Relaxed crystal structures

Tl2Ba2CaCu2O8 (I4/mmm), relaxed in r2SCAN:
{"group": "I4/mmm", "cell": {"a": 3.905, "c": 30.148}, "sites": [["Tl", "4e", 0, 0, 0.2872], ["Ba", "4e", 0, 0, 0.1151], ["Ca", "2a", 0, 0, 0], ["Cu", "4e", 0, 0, 0.4496], ["O", "4d", 0, 0.5, 0.25], ["O", "4e", 0, 0, 0.3564], ["O", "8g", 0, 0.5, 0.0513]]}

Ba2CaCu2HgO6 (P4/mmm), relaxed in r2SCAN:
{"group": "P4/mmm", "cell": {"a": 3.863, "c": 12.822}, "sites": [["Ba", "2g", 0, 0, 0.2706], ["Ca", "1a", 0, 0, 0], ["Cu", "2h", 0.5, 0.5, 0.1169], ["Hg", "1d", 0.5, 0.5, 0.5], ["O", "2h", 0.5, 0.5, 0.346], ["O", "4i", 0, 0.5, 0.1214]]}

Tl2Ba2Ca3Cu4O12 (I4/mmm), relaxed in r2SCAN:
{"group": "I4/mmm", "cell": {"a": 3.84, "c": 42.665}, "sites": [["Tl", "4e", 0, 0, 0.2766], ["Ba", "4e", 0, 0, 0.1563], ["Ca", "2a", 0, 0, 0], ["Ca", "4e", 0, 0, 0.0745], ["Cu", "4e", 0, 0, 0.3904], ["Cu", "4e", 0, 0, 0.4629], ["O", "4e", 0, 0, 0.2285], ["O", "4e", 0, 0, 0.3236], ["O", "8g", 0, 0.5, 0.037], ["O", "8g", 0, 0.5, 0.1105]]}

Ba2Ca2Cu3HgO8 (P4/mmm), relaxed in r2SCAN:
{"group": "P4/mmm", "cell": {"a": 3.855, "c": 16}, "sites": [["Ba", "2g", 0, 0, 0.3159], ["Ca", "2g", 0, 0, 0.0989], ["Cu", "1c", 0.5, 0.5, 0], ["Cu", "2h", 0.5, 0.5, 0.1926], ["Hg", "1d", 0.5, 0.5, 0.5], ["O", "2f", 0, 0.5, 0], ["O", "2h", 0.5, 0.5, 0.3765], ["O", "4i", 0, 0.5, 0.1961]]}

Ba2LaCu3O7 (Pmmm), relaxed in r2SCAN:
{"group": "Pmmm", "cell": {"a": 3.886, "b": 3.914, "c": 11.778}, "sites": [["Ba", "2q", 0, 0, 0.3216], ["La", "1a", 0, 0, 0], ["Cu", "1h", 0.5, 0.5, 0.5], ["Cu", "2t", 0.5, 0.5, 0.1568], ["O", "1d", 0.5, 0, 0.5], ["O", "2r", 0, 0.5, 0.1347], ["O", "2s", 0.5, 0, 0.1338], ["O", "2t", 0.5, 0.5, 0.3435]]}

Ba2YCu4O8 (Cmmm), relaxed in r2SCAN:
{"group": "Cmmm", "cell": {"a": 3.854, "b": 27.102, "c": 3.857}, "sites": [["Ba", "4i", 0, 0.1352, 0], ["Y", "2a", 0, 0, 0], ["Cu", "4j", 0, 0.2872, 0.5], ["Cu", "4j", 0, 0.4389, 0.5], ["O", "4i", 0, 0.4472, 0], ["O", "4j", 0, 0.0525, 0.5], ["O", "4j", 0, 0.2182, 0.5], ["O", "4j", 0, 0.3543, 0.5]]}

Ba2LaCu2TaO8 (P4/mmm), relaxed in r2SCAN:
{"group": "P4/mmm", "cell": {"a": 3.971, "c": 12.07}, "sites": [["Ba", "2g", 0, 0, 0.3055], ["La", "1a", 0, 0, 0], ["Cu", "2h", 0.5, 0.5, 0.1447], ["Ta", "1d", 0.5, 0.5, 0.5], ["O", "2e", 0, 0.5, 0.5], ["O", "2h", 0.5, 0.5, 0.3373], ["O", "4i", 0, 0.5, 0.1303]]}

Ba2Cu4ThO8 (Cmmm), relaxed in r2SCAN:
{"group": "Cmmm", "cell": {"a": 3.949, "b": 27.061, "c": 3.911}, "sites": [["Ba", "4i", 0, 0.1422, 0], ["Th", "2a", 0, 0, 0], ["Cu", "4j", 0, 0.2869, 0.5], ["Cu", "4j", 0, 0.4342, 0.5], ["O", "4i", 0, 0.4469, 0], ["O", "4j", 0, 0.0531, 0.5], ["O", "4j", 0, 0.2176, 0.5], ["O", "4j", 0, 0.3554, 0.5]]}

Ba2LaCu4O8 (Cmmm), relaxed in r2SCAN:
{"group": "Cmmm", "cell": {"a": 3.891, "b": 27.33, "c": 3.931}, "sites": [["Ba", "4i", 0, 0.1371, 0], ["La", "2a", 0, 0, 0], ["Cu", "4j", 0, 0.2866, 0.5], ["Cu", "4j", 0, 0.4339, 0.5], ["O", "4i", 0, 0.4416, 0], ["O", "4j", 0, 0.0574, 0.5], ["O", "4j", 0, 0.2183, 0.5], ["O", "4j", 0, 0.3529, 0.5]]}
